Relaxed structures: In0.0625Ga0.9375As/AlAs0.75Sb0.25 on GaAs(001)

Each layer is strained to the substrate's lattice, and an alloy is one quasirandom cell.

A superlattice of the two layers (Al24As42Ga22In2Sb6), relaxed in r2SCAN:
96
Lattice="7.9917 0 0 0 7.9917 0 0 0 34.8651" pbc="T T T"
Ga 7.989 3.984 0.637
In 0.025 0.002 0.669
Ga 4.004 3.906 0.732
Ga 3.973 0.083 0.781
As 1.978 3.974 2.114
As 6.019 3.973 2.121
As 5.933 0.018 2.207
As 2.06 0.019 2.25
Ga 1.987 2.027 3.609
Ga 6.008 2.012 3.596
Ga 2.01 5.963 3.568
Ga 5.984 5.976 3.557
As 4 2.015 4.995
As 7.99 2.003 5.023
As 4 5.977 4.987
As 7.991 5.988 4.976
Ga -0.001 4.006 6.42
Ga 3.999 3.998 6.401
Ga 0.001 7.981 6.414
Ga 3.997 7.991 6.397
As 2.017 4 7.811
As 5.977 4 7.81
As 2.004 7.989 7.831
As 5.99 7.989 7.83
Ga 2.016 2.013 9.234
Ga 5.978 2.015 9.23
Ga 2.018 5.98 9.239
Ga 5.977 5.978 9.235
As 7.99 2.091 10.603
As 7.991 5.903 10.603
As 4 2.001 10.684
As 4 5.993 10.683
In 7.977 0.001 12.112
Ga 0.002 3.998 12.115
Ga 3.995 4 12.113
Ga 4.004 7.99 12.103
As 2.004 4.001 13.546
As 5.989 4.002 13.544
As 2.094 7.989 13.588
As 5.893 7.99 13.631
Ga 2.032 1.993 14.965
Ga 5.962 2.02 14.99
Ga 2.016 6.002 14.983
Ga 5.971 5.976 15.009
As 0.012 1.978 16.346
As 3.985 2.001 16.441
As 0.009 6.016 16.397
As 3.981 5.996 16.446
Al 0.08 3.971 17.74
Al 7.985 0.029 17.83
Al 3.906 3.997 17.831
Al 4.003 0.004 17.879
As 1.976 0.025 19.262
As 6.018 0.034 19.312
As 1.96 3.969 19.279
Sb 6.022 3.978 19.331
Al 1.91 5.998 20.639
Al 1.985 1.989 20.738
Al 6.117 6.105 20.807
Al 6 1.904 20.901
As 3.934 1.979 22.24
Sb 3.954 6.003 22.239
As 0.057 1.981 22.253
As 0.079 6.01 22.251
Al 0.118 0.001 23.688
Al 0.1 3.993 23.672
Al 3.872 0.095 23.776
Al 3.89 3.892 23.758
Sb 6.014 0.011 25.247
As 1.969 0.013 25.259
As 1.971 3.982 25.259
Sb 6.013 3.982 25.256
Al 1.978 1.981 26.694
Al 1.99 6.01 26.678
Al 6.011 1.992 26.911
Al 5.994 5.997 26.892
As 0.068 1.975 28.218
As 3.928 1.966 28.197
As 0.064 6.016 28.22
As 3.926 6.026 28.2
Al 0.119 3.981 29.589
Al 3.866 3.995 29.557
Al 0.035 0.016 29.679
Al 3.961 0.001 29.687
As 6.004 0.031 31.086
As 2.007 3.969 31.115
Sb 5.974 3.978 31.061
As 1.99 0.018 31.15
Al 1.935 5.974 32.505
Al 2.019 2.007 32.599
Al 6.078 6.086 32.56
Al 5.969 1.921 32.654
As 0.012 2.071 33.986
As 0.024 5.914 33.994
As 3.98 1.972 34.102
Sb 3.99 6.013 34.101
